Relaxed surfaces of MnTi2O6 (C2/m)

Miller indices refer to the conventional cell with roughly a = 10.1 Å, b = 3.8 Å, c = 11.3 Å, beta = 112.0°. A slab's termination, or an adsorbate's site, needn't be the most stable one. Unless it was free, the lattice is the bulk crystal's, which may come from another functional.

A (20-3) slab with H2O added as an adsorbate (H2Mn12O73Ti24), relaxed in r2SCAN+U with the first 36 atoms held:
111
Lattice="7.5167 0 0 -1.8792 15.1789 0 0 0 24.0158" pbc="T T F"
O 1.875 2.227 6.092
O 5.635 2.227 6.092
O 1.875 12.177 6.148
O 5.634 12.177 6.147
O -0.003 7.122 6.152
O 3.755 7.122 6.151
O -0.004 4.329 6.835
O 3.755 4.329 6.834
O 1.875 9.123 6.808
O 5.634 9.123 6.807
O -0.004 14.289 6.761
O 3.755 14.289 6.76
Mn -0.004 8.716 6.95
Mn 3.755 8.716 6.949
Ti 1.876 3.817 7.036
Ti 5.634 3.817 7.036
Ti 1.874 13.786 7.014
Ti 5.633 13.786 7.014
O -0.004 0.584 7.446
O 3.754 0.584 7.444
Ti 1.876 1.01 7.449
Ti 5.635 1.01 7.449
O -0.004 10.565 7.472
O 3.755 10.565 7.471
Ti 1.876 10.981 7.539
Ti 5.634 10.982 7.537
O 1.876 5.719 7.609
O 5.634 5.719 7.608
Mn -0.004 6.084 7.631
Mn 3.755 6.084 7.631
O -0.004 7.778 8.446
O 3.755 7.779 8.445
O 1.877 2.747 8.485
O 5.633 2.747 8.484
O 1.876 12.817 8.524
O 5.633 12.815 8.523
O 5.633 0.468 9.529
O 1.876 0.467 9.571
O -0.004 5.628 9.58
O 3.756 5.626 9.578
O 1.87 10.607 9.58
O 5.643 10.608 9.578
Mn 1.873 12.316 10.342
Ti 1.875 2.158 10.428
Ti 5.633 2.22 10.434
Mn 5.636 12.301 10.36
O 3.753 12.653 10.434
O -0.003 2.624 10.481
O 3.753 2.625 10.482
Ti -0.011 7.367 10.494
Ti 3.766 7.365 10.49
O 1.878 7.828 10.513
O 5.637 7.828 10.503
O -0.002 12.647 10.47
O 1.875 4.126 11.036
O 5.633 4.111 11.036
O 1.88 14.086 11.013
O 5.63 14.086 11.004
Ti 3.758 14.544 11.028
Ti 0.009 4.504 11.075
Ti 3.742 4.505 11.075
O 0.002 9.263 11.088
O 3.757 9.266 11.057
Mn 1.884 9.604 11.135
Mn 5.635 9.623 11.146
Ti -0.008 14.512 11.171
O 5.632 1.121 11.94
O 1.889 11.319 11.922
O 5.621 11.307 11.931
O 1.876 1.147 11.977
O -0.017 6.275 11.99
O 3.765 6.276 11.988
O -0.007 3.999 13.036
O 3.753 4 13.037
O 1.914 9.101 13.005
O 5.62 9.095 12.986
O -0.027 14.131 13.095
O 3.783 14.154 13.061
Ti 1.848 11.088 13.833
Mn 1.873 0.624 13.897
Mn 5.636 0.661 13.887
O -0.007 1.025 13.919
O 3.758 1.019 13.919
O 1.869 6.198 14.035
Ti 5.637 10.967 13.965
O 3.748 11.322 14.031
O -0.001 11.352 13.994
Ti -0.031 5.724 14.061
Ti 3.767 5.718 14.062
O 5.624 6.165 14.093
Ti 0.007 2.915 14.48
Ti 3.743 2.91 14.478
Ti 1.878 8.08 14.453
Ti 5.63 8.161 14.505
Mn 3.784 13.205 14.55
O 1.913 12.826 14.58
O 1.875 2.426 14.691
O 5.632 2.419 14.688
O 5.599 12.782 14.684
O 0.003 7.643 14.761
O 3.732 7.655 14.776
Mn -0.011 13.174 14.803
O 0 4.531 15.419
O 3.74 4.526 15.42
O 5.663 9.746 15.371
O 1.773 9.796 15.438
O 3.76 14.787 15.362
O -0.003 14.855 15.418
H 1.112 10.073 16.089
O 0.067 12.423 16.453
H 0.197 13.132 17.096

A (20-3) slab with H2O added as an adsorbate (H2Mn12O73Ti24), relaxed in r2SCAN+U with the first 36 atoms held:
111
Lattice="7.5167 0 0 -1.8792 15.1789 0 0 0 24.0158" pbc="T T F"
O 1.875 2.227 6.092
O 5.635 2.227 6.092
O 1.875 12.177 6.148
O 5.634 12.177 6.147
O -0.003 7.122 6.152
O 3.755 7.122 6.151
O -0.004 4.329 6.835
O 3.755 4.329 6.834
O 1.875 9.123 6.808
O 5.634 9.123 6.807
O -0.004 14.289 6.761
O 3.755 14.289 6.76
Mn -0.004 8.716 6.95
Mn 3.755 8.716 6.949
Ti 1.876 3.817 7.036
Ti 5.634 3.817 7.036
Ti 1.874 13.786 7.014
Ti 5.633 13.786 7.014
O -0.004 0.584 7.446
O 3.754 0.584 7.444
Ti 1.876 1.01 7.449
Ti 5.635 1.01 7.449
O -0.004 10.565 7.472
O 3.755 10.565 7.471
Ti 1.876 10.981 7.539
Ti 5.634 10.982 7.537
O 1.876 5.719 7.609
O 5.634 5.719 7.608
Mn -0.004 6.084 7.631
Mn 3.755 6.084 7.631
O -0.004 7.778 8.446
O 3.755 7.779 8.445
O 1.877 2.747 8.485
O 5.633 2.747 8.484
O 1.876 12.817 8.524
O 5.633 12.815 8.523
O 5.633 0.467 9.534
O 1.878 0.46 9.561
O -0.005 5.625 9.581
O 3.756 5.624 9.581
O 1.871 10.61 9.572
O 5.64 10.61 9.573
Ti 1.875 2.194 10.44
Ti 5.633 2.219 10.438
Mn 1.875 12.305 10.355
Mn 5.636 12.303 10.356
O 3.755 12.66 10.433
O -0.003 2.625 10.487
O 3.753 2.625 10.491
Ti -0.005 7.376 10.492
Ti 3.755 7.373 10.489
O 1.874 7.826 10.502
O 5.634 7.826 10.505
O -0.003 12.652 10.46
O 1.875 4.117 11.037
O 5.633 4.113 11.04
O 1.877 14.087 11.026
O 5.634 14.088 11.019
Ti 3.756 14.543 11.032
Ti 0.001 4.519 11.085
Ti 3.749 4.52 11.088
O -0.003 9.267 11.075
O 3.755 9.268 11.05
Mn 1.879 9.615 11.134
Mn 5.631 9.619 11.138
Ti -0.004 14.533 11.095
O 5.635 1.121 11.944
O 1.894 11.307 11.914
O 5.615 11.31 11.917
O 1.873 1.121 11.964
O -0.005 6.279 11.991
O 3.752 6.282 11.99
O -0.001 4.009 13.037
O 3.748 4.015 13.042
O 1.897 9.105 12.984
O 5.616 9.108 12.985
O -0.01 14.126 13.134
O 3.769 14.156 13.077
Mn 1.874 0.649 13.911
Mn 5.634 0.672 13.897
O -0.005 1.034 13.93
O 3.755 1.034 13.925
Ti 1.873 10.981 13.907
Ti 5.642 10.973 13.928
O -0.004 11.402 13.938
O 3.757 11.365 14.008
Ti -0.008 5.756 14.068
Ti 3.749 5.756 14.076
O 1.872 6.199 14.084
O 5.627 6.195 14.082
Ti 0.001 2.941 14.486
Ti 3.748 2.94 14.486
Ti 1.869 8.177 14.513
Ti 5.629 8.17 14.51
Mn 3.758 13.214 14.566
O 1.875 2.433 14.695
O 5.632 2.43 14.687
O 1.9 12.797 14.696
Mn 0.003 13.198 14.699
O -0.009 7.659 14.764
O 3.748 7.675 14.784
O 5.61 12.786 14.751
O -0.01 4.54 15.425
O 3.752 4.54 15.429
O 1.802 9.815 15.358
O 5.679 9.799 15.361
O -0.004 14.835 15.414
O 3.753 14.802 15.374
H 0.54 11.433 16.504
O 0.041 12.267 16.564
H -0.866 12 16.769

A (20-3) slab with H2O added as an adsorbate (H2Mn12O73Ti24), relaxed in r2SCAN+U with the first 36 atoms held:
111
Lattice="7.5167 0 0 -1.8792 15.1789 0 0 0 24.0158" pbc="T T F"
O 1.875 2.227 6.092
O 5.635 2.227 6.092
O 1.875 12.177 6.148
O 5.634 12.177 6.147
O -0.003 7.122 6.152
O 3.755 7.122 6.151
O -0.004 4.329 6.835
O 3.755 4.329 6.834
O 1.875 9.123 6.808
O 5.634 9.123 6.807
O -0.004 14.289 6.761
O 3.755 14.289 6.76
Mn -0.004 8.716 6.95
Mn 3.755 8.716 6.949
Ti 1.876 3.817 7.036
Ti 5.634 3.817 7.036
Ti 1.874 13.786 7.014
Ti 5.633 13.786 7.014
O -0.004 0.584 7.446
O 3.754 0.584 7.444
Ti 1.876 1.01 7.449
Ti 5.635 1.01 7.449
O -0.004 10.565 7.472
O 3.755 10.565 7.471
Ti 1.876 10.981 7.539
Ti 5.634 10.982 7.537
O 1.876 5.719 7.609
O 5.634 5.719 7.608
Mn -0.004 6.084 7.631
Mn 3.755 6.084 7.631
O -0.004 7.778 8.446
O 3.755 7.779 8.445
O 1.877 2.747 8.485
O 5.633 2.747 8.484
O 1.876 12.817 8.524
O 5.633 12.815 8.523
O 5.632 0.467 9.535
O 1.877 0.46 9.562
O -0.005 5.625 9.582
O 3.756 5.624 9.581
O 1.871 10.61 9.571
O 5.639 10.61 9.572
Ti 1.875 2.193 10.44
Ti 5.633 2.219 10.439
Mn 1.875 12.305 10.355
Mn 5.635 12.304 10.356
O 3.755 12.661 10.433
O -0.002 2.625 10.487
O 3.753 2.624 10.491
Ti -0.005 7.375 10.492
Ti 3.755 7.372 10.489
O 1.875 7.825 10.503
O 5.634 7.826 10.505
O -0.003 12.652 10.46
O 1.875 4.116 11.037
O 5.633 4.113 11.04
O 1.876 14.087 11.026
O 5.634 14.088 11.02
Ti 3.755 14.544 11.033
Ti 0.002 4.519 11.086
Ti 3.749 4.52 11.088
O -0.003 9.267 11.073
O 3.755 9.268 11.051
Mn 1.879 9.615 11.134
Mn 5.631 9.618 11.136
Ti -0.004 14.532 11.096
O 5.635 1.122 11.945
O 1.894 11.308 11.913
O 5.616 11.309 11.916
O 1.873 1.121 11.964
O -0.005 6.279 11.991
O 3.752 6.281 11.991
O -0.001 4.01 13.038
O 3.749 4.015 13.042
O 1.894 9.106 12.985
O 5.619 9.108 12.984
O -0.011 14.127 13.134
O 3.766 14.156 13.077
Mn 1.874 0.649 13.912
Mn 5.634 0.671 13.898
O -0.005 1.034 13.931
O 3.755 1.034 13.926
Ti 1.871 10.98 13.908
Ti 5.644 10.974 13.925
O -0.003 11.402 13.937
O 3.757 11.364 14.007
Ti -0.007 5.756 14.069
Ti 3.75 5.756 14.076
O 1.873 6.198 14.085
O 5.628 6.195 14.082
Ti 0.001 2.941 14.486
Ti 3.748 2.94 14.487
Ti 1.87 8.177 14.514
Ti 5.631 8.171 14.51
Mn 3.758 13.212 14.565
O 1.875 2.433 14.694
O 5.632 2.429 14.688
O 1.902 12.795 14.701
O 5.611 12.788 14.744
Mn 0.005 13.197 14.699
O -0.007 7.66 14.765
O 3.749 7.675 14.783
O -0.009 4.54 15.425
O 3.753 4.539 15.429
O 1.801 9.814 15.36
O 5.682 9.8 15.359
O -0.001 14.836 15.415
O 3.753 14.8 15.375
H 0.589 11.452 16.481
O 0.038 12.252 16.555
H -0.857 11.927 16.729

A (20-3) slab with H2O added as an adsorbate (H2Mn12O73Ti24), relaxed in r2SCAN+U with the first 36 atoms held:
111
Lattice="7.5167 0 0 -1.8792 15.1789 0 0 0 24.0158" pbc="T T F"
O 1.875 2.227 6.092
O 5.635 2.227 6.092
O 1.875 12.177 6.148
O 5.634 12.177 6.147
O -0.003 7.122 6.152
O 3.755 7.122 6.151
O -0.004 4.329 6.835
O 3.755 4.329 6.834
O 1.875 9.123 6.808
O 5.634 9.123 6.807
O -0.004 14.289 6.761
O 3.755 14.289 6.76
Mn -0.004 8.716 6.95
Mn 3.755 8.716 6.949
Ti 1.876 3.817 7.036
Ti 5.634 3.817 7.036
Ti 1.874 13.786 7.014
Ti 5.633 13.786 7.014
O -0.004 0.584 7.446
O 3.754 0.584 7.444
Ti 1.876 1.01 7.449
Ti 5.635 1.01 7.449
O -0.004 10.565 7.472
O 3.755 10.565 7.471
Ti 1.876 10.981 7.539
Ti 5.634 10.982 7.537
O 1.876 5.719 7.609
O 5.634 5.719 7.608
Mn -0.004 6.084 7.631
Mn 3.755 6.084 7.631
O -0.004 7.778 8.446
O 3.755 7.779 8.445
O 1.877 2.747 8.485
O 5.633 2.747 8.484
O 1.876 12.817 8.524
O 5.633 12.815 8.523
O 1.869 0.47 9.514
O 5.64 0.47 9.514
O -0.003 5.622 9.607
O 3.755 5.631 9.58
O 1.876 10.608 9.581
O 5.633 10.61 9.581
Ti 1.874 2.236 10.423
Ti 5.634 2.236 10.423
Mn 1.875 12.296 10.364
Mn 5.634 12.297 10.365
O 3.755 12.649 10.44
O -0.005 12.651 10.436
O -0.004 2.623 10.507
O 3.754 2.649 10.461
Ti -0.004 7.362 10.493
Ti 3.755 7.392 10.494
O 1.874 7.831 10.517
O 5.635 7.832 10.515
O 1.875 14.092 10.993
O 5.634 14.098 11
Ti -0.002 14.541 10.999
Ti 3.753 14.541 10.999
O 1.874 4.115 11.055
O 5.635 4.115 11.053
Ti 3.755 4.536 11.085
O -0.003 9.271 11.071
O 3.755 9.273 11.08
Ti -0.003 4.524 11.161
Mn 1.869 9.626 11.155
Mn 5.641 9.625 11.154
O 1.919 1.11 11.912
O 5.59 1.111 11.912
O 1.871 11.32 11.939
O 5.637 11.319 11.939
O -0.005 6.284 12.009
O 3.755 6.288 11.992
O 3.755 4.016 13.025
O 1.868 9.125 13.001
O 5.642 9.121 12.999
O -0.005 4.003 13.106
O -0.002 14.145 13.062
O 3.752 14.147 13.062
Mn 1.869 0.683 13.824
Mn 5.639 0.684 13.824
O -0.004 1.065 13.768
O 3.755 1.024 13.9
Ti 1.876 10.964 13.985
Ti 5.633 10.956 13.98
Ti -0.005 5.706 14.097
Ti 3.752 5.748 14.074
O 1.873 6.172 14.095
O 5.635 6.17 14.097
O -0.004 11.4 14.06
O 3.754 11.401 14.051
Ti 3.754 2.937 14.46
Ti 1.868 8.148 14.507
Ti 5.644 8.143 14.506
O 1.889 2.419 14.645
O 5.619 2.42 14.647
Ti -0.004 2.896 14.644
Mn -0.011 13.24 14.575
Mn 3.761 13.24 14.573
O 1.876 12.839 14.732
O 5.633 12.824 14.729
O 3.754 7.65 14.755
O -0.004 7.656 14.769
O 3.752 4.515 15.421
O 1.88 9.773 15.368
O 5.628 9.768 15.366
O -0.061 14.864 15.355
O 3.81 14.863 15.355
O -0.004 4.541 15.49
H 0.755 1.037 16.402
H 6.754 1.041 16.406
O -0.002 1.646 16.484

A (20-3) slab with NH3 added as an adsorbate (H3Mn12NO72Ti24), relaxed in r2SCAN+U with the first 36 atoms held:
112
Lattice="7.5167 0 0 -1.8792 15.1789 0 0 0 24.0158" pbc="T T F"
O 1.875 2.227 6.092
O 5.635 2.227 6.092
O 1.875 12.177 6.148
O 5.634 12.177 6.147
O -0.003 7.122 6.152
O 3.755 7.122 6.151
O -0.004 4.329 6.835
O 3.755 4.329 6.834
O 1.875 9.123 6.808
O 5.634 9.123 6.807
O -0.004 14.289 6.761
O 3.755 14.289 6.76
Mn -0.004 8.716 6.95
Mn 3.755 8.716 6.949
Ti 1.876 3.817 7.036
Ti 5.634 3.817 7.036
Ti 1.874 13.786 7.014
Ti 5.633 13.786 7.014
O -0.004 0.584 7.446
O 3.754 0.584 7.444
Ti 1.876 1.01 7.449
Ti 5.635 1.01 7.449
O -0.004 10.565 7.472
O 3.755 10.565 7.471
Ti 1.876 10.981 7.539
Ti 5.634 10.982 7.537
O 1.876 5.719 7.609
O 5.634 5.719 7.608
Mn -0.004 6.084 7.631
Mn 3.755 6.084 7.631
O -0.004 7.778 8.446
O 3.755 7.779 8.445
O 1.877 2.747 8.485
O 5.633 2.747 8.484
O 1.876 12.817 8.524
O 5.633 12.815 8.523
O 1.878 0.47 9.52
O 5.631 0.47 9.519
O -0.004 5.629 9.576
O 3.757 5.624 9.603
O 1.874 10.61 9.58
O 5.635 10.608 9.579
Ti 1.879 2.23 10.429
Ti 5.631 2.231 10.428
Mn 1.875 12.297 10.364
Mn 5.634 12.296 10.364
O -0.004 12.649 10.441
O 3.754 12.649 10.437
O -0.004 2.638 10.471
O 3.755 2.625 10.503
Ti -0.004 7.391 10.492
Ti 3.754 7.364 10.49
O 1.876 7.831 10.51
O 5.633 7.831 10.511
O 1.878 4.115 11.044
O 5.632 4.114 11.05
O 1.875 14.095 10.999
O 5.633 14.093 10.997
Ti -0.005 14.54 11.008
Ti 3.755 14.539 11.004
Ti -0.003 4.532 11.076
O -0.004 9.271 11.078
O 3.754 9.272 11.066
Ti 3.754 4.527 11.157
Mn 1.882 9.623 11.15
Mn 5.626 9.624 11.151
O 1.857 1.11 11.924
O 5.654 1.107 11.922
O 1.878 11.315 11.937
O 5.628 11.316 11.937
O -0.004 6.285 11.988
O 3.753 6.29 12.003
O 0.005 4.017 13.015
O 1.884 9.112 12.993
O 5.624 9.114 12.995
O 3.751 4.01 13.094
O -0.001 14.14 13.062
O 3.752 14.138 13.063
Mn 1.877 0.665 13.85
Mn 5.633 0.667 13.841
O 3.755 1.044 13.849
O -0.002 1.011 13.894
Ti 1.871 10.943 13.976
Ti 5.633 10.946 13.98
O -0.006 11.374 14.044
Ti -0.005 5.743 14.066
Ti 3.754 5.7 14.094
O 1.874 6.164 14.093
O 5.634 6.164 14.089
O 3.752 11.378 14.054
Ti -0.001 2.931 14.441
Ti 1.884 8.135 14.5
Ti 5.625 8.137 14.5
O 1.856 2.414 14.646
O 5.657 2.417 14.627
Ti 3.754 2.882 14.629
Mn -0.005 13.218 14.566
Mn 3.748 13.218 14.568
O 1.872 12.808 14.721
O 5.632 12.815 14.723
O -0.005 7.639 14.754
O 3.754 7.649 14.765
O -0.009 4.502 15.416
O 1.868 9.754 15.367
O 5.637 9.756 15.369
O 0.019 14.824 15.359
O 3.723 14.832 15.361
O 3.756 4.544 15.488
H 4.381 1.02 16.521
N 3.81 1.859 16.624
H 2.888 1.554 16.913
H 4.207 2.441 17.353

A (20-3) slab with NH3 added as an adsorbate (H3Mn12NO72Ti24), relaxed in r2SCAN+U with the first 36 atoms held:
112
Lattice="7.5167 0 0 -1.8792 15.1789 0 0 0 24.0158" pbc="T T F"
O 1.875 2.227 6.092
O 5.635 2.227 6.092
O 1.875 12.177 6.148
O 5.634 12.177 6.147
O -0.003 7.122 6.152
O 3.755 7.122 6.151
O -0.004 4.329 6.835
O 3.755 4.329 6.834
O 1.875 9.123 6.808
O 5.634 9.123 6.807
O -0.004 14.289 6.761
O 3.755 14.289 6.76
Mn -0.004 8.716 6.95
Mn 3.755 8.716 6.949
Ti 1.876 3.817 7.036
Ti 5.634 3.817 7.036
Ti 1.874 13.786 7.014
Ti 5.633 13.786 7.014
O -0.004 0.584 7.446
O 3.754 0.584 7.444
Ti 1.876 1.01 7.449
Ti 5.635 1.01 7.449
O -0.004 10.565 7.472
O 3.755 10.565 7.471
Ti 1.876 10.981 7.539
Ti 5.634 10.982 7.537
O 1.876 5.719 7.609
O 5.634 5.719 7.608
Mn -0.004 6.084 7.631
Mn 3.755 6.084 7.631
O -0.004 7.778 8.446
O 3.755 7.779 8.445
O 1.877 2.747 8.485
O 5.633 2.747 8.484
O 1.876 12.817 8.524
O 5.633 12.815 8.523
O 1.877 0.466 9.532
O 5.632 0.466 9.532
O -0.001 5.627 9.568
O 3.752 5.627 9.568
O 1.875 10.602 9.596
O 5.634 10.611 9.58
Ti 1.875 2.212 10.435
Ti 5.634 2.211 10.433
Mn 1.875 12.288 10.367
Mn 5.634 12.301 10.366
O -0.004 12.652 10.445
O 3.755 12.652 10.449
O -0.003 2.623 10.473
O 3.755 2.623 10.475
Ti -0.002 7.391 10.482
Ti 3.753 7.392 10.483
O 1.875 7.826 10.534
O 5.634 7.835 10.504
O 1.876 4.116 11.026
O 5.634 4.114 11.019
O 1.876 14.093 11.01
O 5.634 14.093 11.008
Ti 0 14.537 11.03
Ti 3.752 14.538 11.031
Ti -0.004 4.52 11.061
Ti 3.756 4.519 11.06
O -0.004 9.267 11.085
O 3.755 9.267 11.085
Mn 1.874 9.618 11.202
Mn 5.634 9.629 11.152
O 1.874 1.12 11.942
O 5.636 1.123 11.942
O 1.873 11.32 11.944
O 5.637 11.318 11.939
O -0.017 6.268 11.971
O 3.767 6.267 11.97
O -0.008 3.99 13.014
O 3.762 3.991 13.014
O 5.634 9.118 12.981
O 1.874 9.12 13.056
O -0.003 14.153 13.074
O 3.754 14.158 13.076
Mn 1.875 0.668 13.891
Mn 5.635 0.671 13.893
O -0.004 1.038 13.919
O 3.755 1.04 13.915
Ti 0.001 5.751 14.012
Ti 3.752 5.751 14.01
O 1.875 6.183 14.01
O 5.634 6.152 14.036
Ti 1.876 10.916 13.987
Ti 5.634 10.95 13.979
O -0.002 11.361 14.058
O 3.754 11.363 14.052
Ti -0.002 2.945 14.474
Ti 3.755 2.946 14.474
Ti 5.633 8.135 14.474
Mn 0.006 13.21 14.568
Mn 3.746 13.211 14.567
O 1.876 2.426 14.685
O 5.634 2.435 14.693
O -0.028 7.628 14.743
O 3.779 7.627 14.738
Ti 1.876 8.116 14.655
O 1.876 12.807 14.717
O 5.634 12.803 14.709
O 0.028 4.549 15.405
O 3.718 4.552 15.407
O 5.632 9.737 15.366
O 1.879 9.786 15.424
O -0.003 14.807 15.37
O 3.755 14.807 15.37
H 2.119 6.301 16.789
N 1.905 7.296 16.762
H 1.012 7.435 17.221
H 2.611 7.784 17.3

A (20-3) slab with NH3 added as an adsorbate (H3Mn12NO72Ti24), relaxed in r2SCAN+U with the first 36 atoms held:
112
Lattice="7.5167 0 0 -1.8792 15.1789 0 0 0 24.0158" pbc="T T F"
O 1.875 2.227 6.092
O 5.635 2.227 6.092
O 1.875 12.177 6.148
O 5.634 12.177 6.147
O -0.003 7.122 6.152
O 3.755 7.122 6.151
O -0.004 4.329 6.835
O 3.755 4.329 6.834
O 1.875 9.123 6.808
O 5.634 9.123 6.807
O -0.004 14.289 6.761
O 3.755 14.289 6.76
Mn -0.004 8.716 6.95
Mn 3.755 8.716 6.949
Ti 1.876 3.817 7.036
Ti 5.634 3.817 7.036
Ti 1.874 13.786 7.014
Ti 5.633 13.786 7.014
O -0.004 0.584 7.446
O 3.754 0.584 7.444
Ti 1.876 1.01 7.449
Ti 5.635 1.01 7.449
O -0.004 10.565 7.472
O 3.755 10.565 7.471
Ti 1.876 10.981 7.539
Ti 5.634 10.982 7.537
O 1.876 5.719 7.609
O 5.634 5.719 7.608
Mn -0.004 6.084 7.631
Mn 3.755 6.084 7.631
O -0.004 7.778 8.446
O 3.755 7.779 8.445
O 1.877 2.747 8.485
O 5.633 2.747 8.484
O 1.876 12.817 8.524
O 5.633 12.815 8.523
O 5.632 0.467 9.532
O 1.876 0.471 9.571
O -0.006 5.629 9.58
O 3.756 5.628 9.579
O 1.868 10.606 9.581
O 5.643 10.608 9.577
Mn 1.871 12.318 10.342
Ti 1.874 2.152 10.427
Ti 5.632 2.219 10.437
Mn 5.636 12.304 10.358
O 3.752 12.654 10.433
O -0.006 2.623 10.482
O 3.752 2.624 10.484
Ti -0.013 7.367 10.495
Ti 3.763 7.364 10.491
O 1.875 7.829 10.515
O 5.634 7.829 10.503
O -0.002 12.649 10.47
O 1.873 4.13 11.032
O 5.631 4.109 11.037
O 1.881 14.085 11.018
O 5.628 14.087 11.004
Ti 3.758 14.545 11.03
Ti 0.008 4.502 11.073
Ti 3.737 4.503 11.074
O -0.001 9.262 11.094
O 3.754 9.266 11.059
Mn 1.881 9.603 11.136
Mn 5.631 9.623 11.143
Ti -0.008 14.511 11.183
O 5.631 1.116 11.946
O 1.891 11.321 11.921
O 5.616 11.308 11.927
O 1.875 1.155 11.979
O -0.021 6.275 11.991
O 3.761 6.277 11.99
O -0.005 4 13.034
O 3.747 4.002 13.035
O 1.909 9.109 13.017
O 5.614 9.096 12.987
O -0.026 14.137 13.085
O 3.789 14.147 13.077
Ti 1.85 11.091 13.828
Mn 1.871 0.619 13.904
Mn 5.635 0.66 13.896
O -0.01 1.024 13.929
O 3.757 1.015 13.929
O 1.864 6.213 14.042
Ti 5.639 10.965 13.951
O 3.753 11.339 14.013
O -0.005 11.367 13.959
Ti -0.036 5.729 14.058
Ti 3.759 5.726 14.061
O 5.618 6.173 14.092
Ti 0.007 2.917 14.477
Ti 3.739 2.912 14.475
Ti 1.865 8.095 14.471
Ti 5.621 8.164 14.508
O 1.915 12.815 14.632
Mn 3.78 13.204 14.569
O 1.873 2.427 14.694
O 5.63 2.422 14.688
O -0.007 7.647 14.767
O 3.728 7.663 14.785
O 5.603 12.761 14.763
Mn -0.019 13.157 14.826
O -0.003 4.534 15.416
O 3.736 4.529 15.416
O 1.77 9.817 15.436
O 5.662 9.762 15.366
O 3.758 14.789 15.379
O -0.009 14.851 15.428
H 1.17 10.199 16.103
N 0.122 12.349 16.553
H -0.812 12.313 16.961
H 0.64 13.019 17.121

A (20-3) slab with NH3 added as an adsorbate (H3Mn12NO72Ti24), relaxed in r2SCAN+U with the first 36 atoms held:
112
Lattice="7.5167 0 0 -1.8792 15.1789 0 0 0 24.0158" pbc="T T F"
O 1.875 2.227 6.092
O 5.635 2.227 6.092
O 1.875 12.177 6.148
O 5.634 12.177 6.147
O -0.003 7.122 6.152
O 3.755 7.122 6.151
O -0.004 4.329 6.835
O 3.755 4.329 6.834
O 1.875 9.123 6.808
O 5.634 9.123 6.807
O -0.004 14.289 6.761
O 3.755 14.289 6.76
Mn -0.004 8.716 6.95
Mn 3.755 8.716 6.949
Ti 1.876 3.817 7.036
Ti 5.634 3.817 7.036
Ti 1.874 13.786 7.014
Ti 5.633 13.786 7.014
O -0.004 0.584 7.446
O 3.754 0.584 7.444
Ti 1.876 1.01 7.449
Ti 5.635 1.01 7.449
O -0.004 10.565 7.472
O 3.755 10.565 7.471
Ti 1.876 10.981 7.539
Ti 5.634 10.982 7.537
O 1.876 5.719 7.609
O 5.634 5.719 7.608
Mn -0.004 6.084 7.631
Mn 3.755 6.084 7.631
O -0.004 7.778 8.446
O 3.755 7.779 8.445
O 1.877 2.747 8.485
O 5.633 2.747 8.484
O 1.876 12.817 8.524
O 5.633 12.815 8.523
O 5.633 0.467 9.532
O 1.876 0.462 9.564
O -0.005 5.626 9.579
O 3.757 5.625 9.579
O 1.872 10.609 9.573
O 5.638 10.609 9.574
Ti 1.875 2.187 10.436
Ti 5.634 2.22 10.437
Mn 1.874 12.303 10.357
Mn 5.635 12.302 10.358
O 3.754 12.655 10.436
O -0.003 2.624 10.484
O 3.753 2.623 10.487
Ti -0.004 7.374 10.491
Ti 3.756 7.373 10.489
O 1.875 7.825 10.503
O 5.634 7.825 10.505
O -0.004 12.651 10.459
O 1.875 4.119 11.032
O 5.633 4.112 11.037
O 1.877 14.087 11.019
O 5.632 14.087 11.015
Ti 3.755 14.541 11.026
Ti 0.003 4.516 11.08
Ti 3.747 4.517 11.081
O -0.003 9.266 11.07
O 3.755 9.267 11.057
Mn 1.878 9.616 11.136
Mn 5.632 9.618 11.137
Ti -0.004 14.526 11.107
O 5.635 1.119 11.944
O 1.886 11.306 11.921
O 5.624 11.308 11.922
O 1.872 1.129 11.968
O -0.004 6.276 11.99
O 3.753 6.277 11.99
O -0.001 4.001 13.033
O 3.75 4.005 13.034
O 1.886 9.102 12.983
O 5.627 9.103 12.983
O -0.009 14.125 13.111
O 3.76 14.152 13.067
Mn 1.874 0.64 13.897
Mn 5.634 0.663 13.891
O -0.006 1.022 13.929
O 3.756 1.022 13.923
Ti 1.872 10.964 13.924
Ti 5.643 10.96 13.936
O -0.002 11.386 13.983
O 3.756 11.353 14.009
Ti -0.005 5.743 14.065
Ti 3.753 5.743 14.068
O 1.875 6.179 14.083
O 5.631 6.178 14.079
Ti 0.002 2.93 14.478
Ti 3.748 2.93 14.477
Ti 1.873 8.158 14.505
Ti 5.633 8.155 14.502
Mn 3.757 13.204 14.549
O 1.875 2.424 14.688
O 5.633 2.418 14.686
O 1.907 12.788 14.71
O 5.606 12.786 14.725
Mn -0.002 13.191 14.705
O -0.006 7.646 14.763
O 3.752 7.656 14.773
O -0.009 4.524 15.424
O 3.756 4.525 15.424
O 1.829 9.784 15.361
O 5.668 9.776 15.361
O -0.001 14.84 15.414
O 3.753 14.787 15.372
H 0.373 11.454 16.612
N 0.041 12.416 16.614
H -0.886 12.453 17.02
H 0.673 12.995 17.155
